Relaxed structures from a DFT study of Bi on C's site at the coherent twin boundary on (111) in C (Fd-3m)

They can include metastable forms and reference structures, such as a clean host or a free molecule. Learned potentials proposed many of the starting structures, and made any amorphous part.

A guest at one site (BiC431, charge +1), relaxed in r2SCAN:
432
Lattice="7.5515 -4.3599 0 0 8.7197 0 0 0 37.0507" pbc="T T T"
C 3.766 -2.175 1.462
C 6.289 -2.178 1.47
C 0 0 1.481
C 2.521 0.003 1.47
C 5.035 0 1.474
C 1.263 2.181 1.47
C 3.786 2.185 1.462
C 6.294 2.175 1.47
C 0 4.348 1.462
C 2.517 4.36 1.474
C 5.031 4.362 1.47
C 1.258 6.535 1.47
C 5.015 -2.896 1.965
C 1.261 -0.728 1.988
C 3.774 -0.724 1.986
C 6.292 -0.73 1.986
C 0 1.456 1.988
C 2.537 1.464 1.965
C 5.038 1.453 1.986
C 1.26 3.63 1.986
C 3.778 3.636 1.986
C 6.291 3.631 1.988
C 0 5.79 1.965
C 2.514 5.813 1.986
C 4.999 -2.886 3.484
C 1.273 -0.735 3.531
C 3.776 -0.72 3.531
C 6.287 -0.73 3.531
C 5.041 1.45 3.531
C 0 1.469 3.531
C 2.553 1.474 3.484
C 1.265 3.629 3.531
C 3.776 3.64 3.531
C 6.279 3.625 3.531
C 0 5.772 3.484
C 2.512 5.81 3.531
C 6.227 -3.595 3.994
C 5.021 -1.442 4.044
C 3.793 0.732 4.044
C 6.29 0.709 4.044
C 1.325 0.764 3.994
C 2.531 2.918 4.044
C 1.262 5.069 4.044
C 3.759 5.092 4.044
C 0 7.19 3.994
C 2.522 -1.456 4.052
C 0 2.912 4.052
C 5.03 2.903 4.052
C 5.989 -3.458 5.482
C 1.563 0.902 5.482
C 0 6.914 5.482
C 2.52 -1.455 5.601
C 4.997 -1.409 5.612
C 3.834 0.736 5.612
C 6.273 0.671 5.612
C 0 2.909 5.601
C 5.032 2.905 5.601
C 2.555 2.951 5.612
C 1.279 5.031 5.612
C 3.718 5.096 5.612
C 3.759 -2.171 6.135
C 6.227 -2.115 6.118
Bi 0 0 6.138
C 2.607 0.025 6.118
C 5.035 0 6.131
C 6.27 2.09 6.118
C 1.325 2.245 6.118
C 3.793 2.189 6.135
C 0 4.34 6.135
C 2.517 4.36 6.131
C 4.945 4.385 6.118
C 1.282 6.449 6.118
C 3.766 -2.174 7.691
C 6.277 -2.177 7.703
C 2.529 0.012 7.703
C 5.035 0 7.69
C 1.275 2.183 7.703
C 3.787 2.186 7.691
C 6.298 2.163 7.703
C 0 4.347 7.691
C 2.517 4.36 7.69
C 5.023 4.372 7.703
C 1.254 6.523 7.703
C 0 0 8.058
C 5.024 -2.901 8.221
C 3.778 -0.723 8.217
C 6.289 -0.727 8.217
C 5.037 1.45 8.217
C 2.528 1.459 8.221
C 1.263 3.633 8.217
C 3.774 3.636 8.217
C 0 5.8 8.221
C 2.515 5.809 8.217
C 1.286 -0.743 8.309
C 0 1.484 8.309
C 6.266 3.617 8.309
C 5.034 -2.907 9.797
C 1.289 -0.744 9.849
C 3.781 -0.727 9.793
C 6.291 -0.723 9.793
C 5.032 1.449 9.793
C 0 1.488 9.849
C 2.518 1.453 9.797
C 1.261 3.637 9.793
C 3.772 3.633 9.793
C 6.263 3.615 9.849
C 0 5.812 9.797
C 2.52 5.809 9.793
C 3.777 -2.181 10.31
C 6.287 -2.169 10.33
C 0 0 10.348
C 2.53 0 10.33
C 5.035 0 10.309
C 1.265 2.191 10.33
C 3.775 2.179 10.31
C 6.287 2.168 10.33
C 0 4.361 10.31
C 2.517 4.36 10.309
C 5.022 4.359 10.33
C 1.265 6.528 10.33
C 3.775 -2.18 11.854
C 6.287 -2.175 11.863
C 0 0 11.87
C 2.525 0.002 11.863
C 5.035 0 11.854
C 1.265 2.185 11.863
C 3.777 2.18 11.854
C 6.292 2.172 11.863
C 0 4.359 11.854
C 2.517 4.36 11.854
C 5.027 4.362 11.863
C 1.26 6.532 11.863
C 6.29 -3.631 12.374
C 2.519 -1.455 12.37
C 5.032 -1.452 12.371
C 1.263 0.728 12.374
C 3.779 0.728 12.371
C 6.293 0.723 12.371
C 0 2.908 12.37
C 2.52 2.908 12.371
C 5.033 2.905 12.37
C 1.259 5.083 12.371
C 3.773 5.088 12.371
C 0 7.262 12.374
C 6.292 -3.633 13.909
C 2.518 -1.454 13.908
C 5.033 -1.452 13.908
C 1.261 0.727 13.909
C 3.778 0.727 13.908
C 6.293 0.724 13.908
C 0 2.907 13.908
C 2.519 2.907 13.908
C 5.034 2.906 13.908
C 1.259 5.084 13.908
C 3.774 5.087 13.908
C 0 7.264 13.909
C 5.033 -2.906 14.42
C 1.259 -0.727 14.419
C 3.776 -0.726 14.42
C 6.293 -0.727 14.42
C 0 1.454 14.419
C 2.519 1.454 14.42
C 5.035 1.453 14.42
C 1.259 3.632 14.42
C 3.776 3.634 14.42
C 6.293 3.633 14.419
C 0 5.811 14.42
C 2.517 5.813 14.42
C 5.034 -2.907 15.957
C 1.259 -0.727 15.957
C 3.776 -0.727 15.957
C 6.293 -0.727 15.957
C 0 1.453 15.957
C 2.518 1.453 15.957
C 5.035 1.453 15.957
C 1.259 3.633 15.957
C 3.776 3.633 15.957
C 6.293 3.633 15.957
C 0 5.812 15.957
C 2.517 5.813 15.957
C 3.776 -2.18 16.469
C 6.293 -2.18 16.469
C 0 0 16.468
C 2.517 0 16.469
C 5.035 0 16.469
C 1.259 2.18 16.469
C 3.776 2.18 16.469
C 6.293 2.179 16.469
C 0 4.359 16.469
C 2.517 4.36 16.469
C 5.035 4.36 16.469
C 1.259 6.539 16.469
C 3.776 -2.18 18.006
C 6.293 -2.18 18.006
C 0 0 18.005
C 2.517 0 18.006
C 5.035 0 18.006
C 1.259 2.18 18.006
C 3.776 2.18 18.006
C 6.293 2.18 18.006
C 0 4.359 18.006
C 2.517 4.36 18.006
C 5.035 4.36 18.006
C 1.259 6.539 18.006
C 6.293 -3.634 18.517
C 2.517 -1.454 18.517
C 5.035 -1.454 18.517
C 1.259 0.726 18.517
C 3.776 0.726 18.517
C 6.293 0.726 18.517
C 0 2.906 18.517
C 2.517 2.906 18.517
C 5.035 2.906 18.517
C 1.259 5.086 18.517
C 3.776 5.086 18.517
C 0 7.266 18.517
C 6.293 -3.634 20.054
C 2.517 -1.454 20.054
C 5.035 -1.454 20.054
C 1.259 0.726 20.054
C 3.776 0.726 20.054
C 6.293 0.726 20.054
C 0 2.906 20.054
C 2.517 2.906 20.054
C 5.035 2.906 20.054
C 1.259 5.086 20.054
C 3.776 5.086 20.054
C 0 7.266 20.054
C 5.035 -2.907 20.566
C 1.259 -0.727 20.566
C 3.776 -0.727 20.566
C 6.293 -0.727 20.566
C 0 1.453 20.566
C 2.517 1.453 20.566
C 5.035 1.453 20.566
C 1.259 3.633 20.566
C 3.776 3.633 20.566
C 6.293 3.633 20.566
C 0 5.813 20.566
C 2.517 5.813 20.566
C 5.035 -2.907 22.103
C 1.259 -0.727 22.103
C 3.776 -0.727 22.103
C 6.293 -0.727 22.103
C 0 1.453 22.103
C 2.517 1.453 22.103
C 5.035 1.453 22.103
C 1.259 3.633 22.103
C 3.776 3.633 22.103
C 6.293 3.633 22.103
C 0 5.813 22.103
C 2.517 5.813 22.103
C 3.776 -2.18 22.614
C 6.293 -2.18 22.614
C 0 0 22.614
C 2.517 0 22.614
C 5.035 0 22.614
C 1.259 2.18 22.614
C 3.776 2.18 22.614
C 6.293 2.18 22.614
C 0 4.36 22.614
C 2.517 4.36 22.614
C 5.035 4.36 22.614
C 1.259 6.539 22.614
C 3.776 -2.18 24.151
C 6.293 -2.18 24.151
C 0 0 24.151
C 2.517 0 24.151
C 5.035 0 24.151
C 1.259 2.18 24.151
C 3.776 2.18 24.151
C 6.293 2.18 24.151
C 0 4.36 24.151
C 2.517 4.36 24.151
C 5.035 4.36 24.151
C 1.259 6.539 24.151
C 6.293 -3.634 24.663
C 2.517 -1.454 24.663
C 5.035 -1.454 24.663
C 1.259 0.726 24.663
C 3.776 0.726 24.663
C 6.293 0.726 24.663
C 0 2.906 24.663
C 2.517 2.906 24.663
C 5.035 2.906 24.663
C 1.259 5.086 24.663
C 3.776 5.086 24.663
C 0 7.266 24.663
C 6.293 -3.634 26.198
C 2.517 -1.454 26.198
C 5.035 -1.454 26.198
C 1.259 0.726 26.198
C 3.776 0.726 26.198
C 6.293 0.726 26.198
C 0 2.906 26.198
C 2.517 2.906 26.198
C 5.035 2.906 26.198
C 1.259 5.086 26.198
C 3.776 5.086 26.198
C 0 7.266 26.198
C 5.035 -2.907 26.714
C 1.259 -0.727 26.714
C 3.776 -0.727 26.714
C 6.293 -0.727 26.714
C 0 1.453 26.714
C 2.517 1.453 26.714
C 5.035 1.453 26.714
C 1.259 3.633 26.714
C 3.776 3.633 26.714
C 6.293 3.633 26.714
C 0 5.813 26.714
C 2.517 5.813 26.714
C 5.035 -2.907 28.275
C 1.259 -0.727 28.275
C 3.776 -0.727 28.275
C 6.293 -0.727 28.275
C 0 1.453 28.275
C 2.517 1.453 28.275
C 5.035 1.453 28.275
C 1.259 3.633 28.275
C 3.776 3.633 28.275
C 6.293 3.633 28.275
C 0 5.813 28.275
C 2.517 5.813 28.275
C 6.293 -3.634 28.79
C 2.517 -1.454 28.79
C 5.035 -1.454 28.79
C 1.259 0.726 28.79
C 3.776 0.726 28.79
C 6.293 0.726 28.79
C 0 2.906 28.79
C 2.517 2.906 28.79
C 5.035 2.906 28.79
C 1.259 5.086 28.79
C 3.776 5.086 28.79
C 0 7.266 28.79
C 6.293 -3.634 30.325
C 2.517 -1.454 30.326
C 5.035 -1.454 30.326
C 1.259 0.726 30.325
C 3.776 0.726 30.326
C 6.293 0.726 30.326
C 0 2.906 30.326
C 2.517 2.906 30.326
C 5.035 2.906 30.326
C 1.259 5.086 30.326
C 3.776 5.086 30.326
C 0 7.266 30.325
C 3.776 -2.18 30.838
C 6.293 -2.18 30.837
C 0 0 30.837
C 2.517 0 30.837
C 5.035 0 30.837
C 1.259 2.18 30.837
C 3.776 2.18 30.838
C 6.293 2.18 30.837
C 0 4.36 30.838
C 2.517 4.36 30.837
C 5.035 4.36 30.837
C 1.259 6.539 30.837
C 3.776 -2.18 32.374
C 6.293 -2.18 32.374
C 0 0 32.374
C 2.517 0 32.374
C 5.035 0 32.374
C 1.259 2.179 32.374
C 3.776 2.18 32.374
C 6.293 2.18 32.374
C 0 4.36 32.374
C 2.517 4.36 32.374
C 5.035 4.36 32.374
C 1.259 6.54 32.374
C 5.035 -2.907 32.886
C 1.258 -0.727 32.886
C 3.776 -0.727 32.886
C 6.293 -0.727 32.886
C 0 1.453 32.886
C 2.517 1.453 32.886
C 5.035 1.453 32.886
C 1.259 3.633 32.886
C 3.776 3.633 32.886
C 6.294 3.633 32.886
C 0 5.813 32.886
C 2.517 5.813 32.886
C 5.035 -2.907 34.424
C 1.258 -0.727 34.423
C 3.776 -0.727 34.423
C 6.293 -0.727 34.423
C 0 1.452 34.423
C 2.517 1.453 34.424
C 5.035 1.453 34.423
C 1.259 3.633 34.423
C 3.776 3.633 34.423
C 6.294 3.633 34.423
C 0 5.813 34.424
C 2.517 5.813 34.423
C 6.294 -3.634 34.935
C 2.516 -1.453 34.933
C 5.034 -1.453 34.935
C 1.258 0.726 34.935
C 3.776 0.726 34.935
C 6.293 0.726 34.935
C 0 2.905 34.933
C 2.518 2.907 34.935
C 5.036 2.907 34.933
C 1.259 5.086 34.935
C 3.776 5.086 34.935
C 0 7.267 34.935
C 6.293 -3.634 36.474
C 2.516 -1.453 36.468
C 5.033 -1.453 36.472
C 1.259 0.726 36.474
C 3.777 0.727 36.472
C 6.293 0.725 36.472
C 0 2.904 36.468
C 2.519 2.907 36.472
C 5.037 2.907 36.468
C 1.259 5.085 36.472
C 3.775 5.087 36.472
C 0 7.266 36.474
C 3.771 -2.177 36.979
C 6.293 -2.18 36.983
C 0 0 36.989
C 2.518 0 36.983
C 5.035 0 36.985
C 1.259 2.18 36.983
C 3.782 2.183 36.979
C 6.293 2.179 36.983
C 0 4.353 36.979
C 2.517 4.36 36.985
C 5.034 4.36 36.983
C 1.259 6.539 36.983

A guest at one site (BiC431, charge +1), relaxed in r2SCAN:
432
Lattice="7.5515 -4.3599 0 0 8.7197 0 0 0 37.0507" pbc="T T T"
C 6.276 -2.171 1.451
C 2.527 -0.006 1.459
C 5.036 0.001 1.479
C 7.55 0 1.479
C 1.259 2.191 1.459
C 3.793 2.189 1.451
C 6.294 2.178 1.479
C 2.519 4.36 1.479
C 5.033 4.361 1.479
C 7.542 4.354 1.459
C 1.259 6.52 1.451
C 3.775 6.537 1.479
C 7.518 -2.888 1.94
C 2.551 1.472 1.94
C 1.259 7.953 1.94
C 3.781 -0.73 1.992
C 6.291 -0.725 1.992
C 5.038 1.454 1.992
C 1.259 3.638 1.992
C 3.778 3.635 1.992
C 6.288 3.63 1.992
C -0.001 5.81 1.992
C 2.518 5.81 1.992
C 5.032 5.813 1.992
C 7.521 -2.889 3.452
C 3.787 -0.733 3.543
C 6.294 -0.725 3.544
C 2.548 1.471 3.452
C 5.036 1.451 3.544
C 7.55 1.452 3.544
C 1.259 3.645 3.543
C 3.776 3.635 3.544
C 6.283 3.627 3.543
C 2.52 5.812 3.544
C 5.033 5.811 3.544
C 1.259 7.957 3.452
C 1.259 0.726 3.684
C 2.533 -1.459 4.057
C 5.044 -1.46 4.069
C 3.788 0.715 4.057
C 6.293 0.726 4.067
C 0.004 2.922 4.057
C 2.513 2.922 4.057
C 5.025 2.9 4.069
C 7.536 2.901 4.057
C 1.259 5.097 4.069
C 3.776 5.086 4.067
C 6.281 5.074 4.057
C 5.051 -1.463 5.625
C 7.528 -1.364 5.642
Bi 1.259 0.726 5.608
C 3.865 0.701 5.642
C 6.293 0.726 5.628
C 7.486 2.841 5.642
C 5.018 2.897 5.625
C 2.541 2.996 5.642
C 1.259 5.105 5.625
C 3.776 5.086 5.628
C 6.204 5.061 5.642
C 2.583 7.201 5.642
C 5.092 -0.011 6.147
C 7.532 0.054 6.147
C 6.256 2.135 6.147
C 4.977 4.349 6.147
C 2.538 4.414 6.147
C 3.813 6.494 6.147
C 6.29 -2.179 6.16
C 3.779 2.181 6.16
C 1.259 6.536 6.16
C 2.82 -0.175 6.276
C 1.259 2.528 6.276
C 7.25 4.185 6.276
C 6.288 -2.178 7.708
C 5.052 -0.006 7.714
C 7.548 0.017 7.714
C 3.781 2.182 7.708
C 6.28 2.167 7.714
C 2.521 4.377 7.714
C 5.017 4.354 7.714
C 1.259 6.534 7.708
C 3.789 6.527 7.714
C 2.582 -0.038 7.761
C 1.259 2.254 7.761
C 7.487 4.322 7.761
C 7.538 -2.899 8.23
C 6.3 -0.723 8.231
C 5.035 1.445 8.231
C 2.531 1.46 8.23
C 7.545 1.456 8.231
C 3.769 3.637 8.231
C 2.525 5.816 8.231
C 5.034 5.805 8.231
C 1.259 7.977 8.23
C 3.812 -0.748 8.277
C 6.257 3.612 8.277
C 1.259 3.674 8.277
C 7.549 -2.906 9.798
C 3.795 -0.738 9.819
C 6.298 -0.726 9.8
C 5.033 1.448 9.8
C 2.52 1.454 9.798
C 7.549 1.457 9.8
C 3.771 3.633 9.8
C 6.274 3.622 9.819
C 1.259 3.654 9.819
C 2.521 5.816 9.8
C 5.036 5.808 9.8
C 1.259 7.989 9.798
C 6.293 -2.181 10.315
C 2.521 -0.003 10.314
C 5.041 -0.002 10.324
C 7.55 0.006 10.324
C 1.259 2.184 10.314
C 3.776 2.179 10.315
C 6.288 2.175 10.324
C 2.519 4.366 10.324
C 5.028 4.357 10.324
C 7.548 4.357 10.314
C 1.259 6.54 10.315
C 3.781 6.534 10.324
C 6.294 -2.181 11.853
C 0 -0.001 11.852
C 2.518 -0.001 11.852
C 5.038 0 11.858
C 7.55 0.002 11.858
C 1.259 2.18 11.852
C 3.776 2.179 11.853
C 6.292 2.176 11.858
C 2.519 4.362 11.858
C 5.031 4.36 11.858
C 1.259 6.54 11.853
C 3.778 6.536 11.858
C 6.293 -3.634 12.365
C 2.518 -1.454 12.365
C 5.036 -1.455 12.368
C 1.259 0.726 12.364
C 3.776 0.726 12.365
C 6.293 0.726 12.373
C 0 2.906 12.365
C 2.518 2.906 12.365
C 5.033 2.905 12.368
C 1.259 5.087 12.368
C 3.776 5.086 12.373
C 0 7.265 12.365
C 6.293 -3.634 13.903
C 2.517 -1.454 13.903
C 5.035 -1.454 13.905
C 1.259 0.726 13.902
C 3.776 0.726 13.903
C 6.293 0.726 13.907
C 0 2.906 13.903
C 2.517 2.906 13.903
C 5.034 2.906 13.905
C 1.259 5.087 13.905
C 3.776 5.086 13.907
C 0 7.266 13.903
C 5.035 -2.907 14.417
C 1.259 -0.727 14.415
C 3.776 -0.727 14.415
C 6.293 -0.727 14.417
C 0 1.453 14.415
C 2.517 1.453 14.415
C 5.034 1.453 14.417
C 1.259 3.633 14.415
C 3.776 3.632 14.417
C 6.293 3.633 14.415
C 0 5.813 14.417
C 2.517 5.813 14.417
C 5.035 -2.907 15.953
C 1.259 -0.727 15.952
C 3.776 -0.727 15.953
C 6.293 -0.728 15.953
C 0 1.453 15.952
C 2.517 1.453 15.952
C 5.034 1.453 15.953
C 1.259 3.633 15.953
C 3.776 3.632 15.953
C 6.293 3.633 15.953
C 0 5.813 15.953
C 2.517 5.813 15.953
C 3.776 -2.18 16.465
C 6.293 -2.181 16.465
C 0 -0.001 16.464
C 2.517 -0.001 16.464
C 5.035 -0.001 16.465
C 1.259 2.179 16.464
C 3.776 2.179 16.465
C 6.293 2.179 16.465
C 0 4.359 16.465
C 2.517 4.359 16.465
C 5.035 4.359 16.465
C 1.259 6.54 16.465
C 3.776 -2.18 18.002
C 6.293 -2.181 18.002
C 0 -0.001 18.001
C 2.517 -0.001 18.001
C 5.035 -0.001 18.002
C 1.259 2.179 18.001
C 3.776 2.179 18.002
C 6.293 2.179 18.002
C 0 4.359 18.002
C 2.517 4.359 18.002
C 5.035 4.359 18.002
C 1.259 6.539 18.002
C 6.293 -3.634 18.513
C 2.517 -1.454 18.513
C 5.035 -1.454 18.513
C 1.259 0.726 18.513
C 3.776 0.726 18.513
C 6.293 0.726 18.513
C 0 2.906 18.513
C 2.517 2.906 18.513
C 5.034 2.906 18.513
C 1.259 5.086 18.513
C 3.776 5.086 18.513
C 0 7.266 18.513
C 6.293 -3.634 20.05
C 2.517 -1.454 20.05
C 5.035 -1.454 20.05
C 1.259 0.726 20.05
C 3.776 0.726 20.05
C 6.293 0.726 20.05
C 0 2.906 20.05
C 2.517 2.906 20.05
C 5.035 2.906 20.05
C 1.259 5.086 20.05
C 3.776 5.086 20.05
C 0 7.266 20.05
C 5.035 -2.907 20.562
C 1.259 -0.727 20.562
C 3.776 -0.727 20.562
C 6.293 -0.727 20.562
C 0 1.453 20.562
C 2.517 1.453 20.562
C 5.035 1.453 20.562
C 1.259 3.633 20.562
C 3.776 3.633 20.562
C 6.293 3.633 20.562
C 0 5.813 20.562
C 2.517 5.813 20.562
C 5.035 -2.907 22.099
C 1.259 -0.727 22.099
C 3.776 -0.727 22.099
C 6.293 -0.727 22.099
C 0 1.453 22.099
C 2.517 1.453 22.099
C 5.035 1.453 22.099
C 1.259 3.633 22.099
C 3.776 3.633 22.099
C 6.293 3.633 22.099
C 0 5.813 22.099
C 2.517 5.813 22.099
C 3.776 -2.18 22.611
C 6.293 -2.18 22.611
C 0 0 22.611
C 2.517 0 22.611
C 5.035 0 22.611
C 1.259 2.179 22.611
C 3.776 2.179 22.611
C 6.293 2.179 22.611
C 0 4.359 22.611
C 2.517 4.359 22.611
C 5.035 4.359 22.611
C 1.259 6.539 22.611
C 3.776 -2.18 24.147
C 6.293 -2.18 24.147
C 0 0 24.147
C 2.517 0 24.147
C 5.035 0 24.147
C 1.259 2.179 24.147
C 3.776 2.179 24.147
C 6.293 2.179 24.147
C 0 4.359 24.147
C 2.517 4.359 24.147
C 5.035 4.359 24.147
C 1.259 6.539 24.147
C 6.293 -3.634 24.659
C 2.517 -1.454 24.659
C 5.035 -1.454 24.659
C 1.259 0.726 24.659
C 3.776 0.726 24.659
C 6.293 0.726 24.659
C 0 2.906 24.659
C 2.517 2.906 24.659
C 5.035 2.906 24.659
C 1.259 5.086 24.659
C 3.776 5.086 24.659
C 0 7.266 24.659
C 6.293 -3.634 26.195
C 2.517 -1.454 26.195
C 5.035 -1.454 26.195
C 1.259 0.726 26.195
C 3.776 0.726 26.195
C 6.293 0.726 26.195
C 0 2.906 26.195
C 2.517 2.906 26.195
C 5.035 2.906 26.195
C 1.259 5.086 26.195
C 3.776 5.086 26.195
C 0 7.266 26.195
C 5.035 -2.907 26.71
C 1.259 -0.727 26.71
C 3.776 -0.727 26.71
C 6.293 -0.727 26.71
C 0 1.453 26.71
C 2.517 1.453 26.71
C 5.035 1.453 26.71
C 1.259 3.633 26.71
C 3.776 3.633 26.71
C 6.293 3.633 26.71
C 0 5.813 26.71
C 2.517 5.813 26.71
C 5.035 -2.907 28.271
C 1.259 -0.727 28.271
C 3.776 -0.727 28.271
C 6.293 -0.727 28.271
C 0 1.453 28.271
C 2.517 1.453 28.271
C 5.035 1.453 28.271
C 1.259 3.633 28.271
C 3.776 3.633 28.271
C 6.293 3.633 28.271
C 0 5.813 28.271
C 2.517 5.813 28.271
C 6.293 -3.634 28.787
C 2.517 -1.454 28.787
C 5.035 -1.454 28.787
C 1.259 0.726 28.786
C 3.776 0.726 28.787
C 6.293 0.726 28.787
C 0 2.906 28.787
C 2.517 2.906 28.787
C 5.035 2.906 28.787
C 1.259 5.086 28.787
C 3.776 5.086 28.787
C 0 7.266 28.787
C 6.293 -3.634 30.322
C 2.517 -1.454 30.322
C 5.035 -1.454 30.322
C 1.259 0.726 30.322
C 3.776 0.726 30.322
C 6.293 0.726 30.322
C 0 2.906 30.322
C 2.517 2.906 30.322
C 5.035 2.906 30.322
C 1.259 5.086 30.322
C 3.776 5.086 30.322
C 0 7.266 30.322
C 3.776 -2.18 30.834
C 6.293 -2.18 30.834
C 0 0 30.834
C 2.517 0 30.834
C 5.035 0 30.834
C 1.259 2.179 30.834
C 3.776 2.179 30.834
C 6.293 2.179 30.834
C 0 4.359 30.834
C 2.517 4.359 30.834
C 5.035 4.359 30.834
C 1.259 6.539 30.834
C 3.776 -2.18 32.371
C 6.293 -2.18 32.371
C 0 0 32.371
C 2.517 0 32.371
C 5.034 0 32.371
C 1.259 2.179 32.371
C 3.776 2.18 32.371
C 6.293 2.179 32.371
C 0 4.359 32.371
C 2.518 4.359 32.371
C 5.035 4.36 32.371
C 1.259 6.539 32.371
C 5.034 -2.907 32.883
C 1.259 -0.727 32.883
C 3.775 -0.727 32.882
C 6.293 -0.727 32.883
C 0 1.453 32.883
C 2.517 1.453 32.883
C 5.035 1.453 32.883
C 1.259 3.632 32.882
C 3.776 3.633 32.883
C 6.294 3.633 32.882
C 0 5.812 32.883
C 2.517 5.812 32.883
C 5.033 -2.907 34.42
C 3.775 -0.727 34.418
C 6.292 -0.726 34.42
C 0 1.453 34.421
C 2.518 1.453 34.421
C 5.036 1.453 34.42
C 1.259 3.632 34.418
C 3.777 3.633 34.42
C 6.294 3.633 34.418
C 0 5.811 34.42
C 2.517 5.811 34.42
C 1.259 7.992 34.421
C 5.032 -1.452 34.93
C 1.259 0.726 34.933
C 3.777 0.726 34.931
C 6.293 0.726 34.933
C -0.001 2.907 34.931
C 2.518 2.907 34.931
C 5.037 2.908 34.93
C 1.259 5.083 34.93
C 3.776 5.086 34.933
C 6.292 5.086 34.931
C 0 7.265 34.931
C 2.518 7.265 34.931
C 5.03 -1.451 36.466
C 7.549 -1.451 36.468
C 1.259 0.726 36.471
C 3.78 0.727 36.468
C 6.293 0.726 36.473
C 2.52 2.909 36.468
C 5.039 2.909 36.466
C 1.259 5.081 36.466
C 3.776 5.086 36.473
C 6.29 5.087 36.468
C 0 7.262 36.468
C 2.518 7.262 36.468
C 6.283 -2.175 36.973
C 2.522 -0.003 36.977
C 5.035 0 36.985
C 1.259 2.184 36.977
C 3.786 2.185 36.973
C 6.294 2.179 36.985
C -0.001 4.359 36.985
C 2.518 4.359 36.985
C 5.034 4.36 36.985
C 7.547 4.357 36.977
C 1.259 6.528 36.973
C 3.775 6.539 36.985
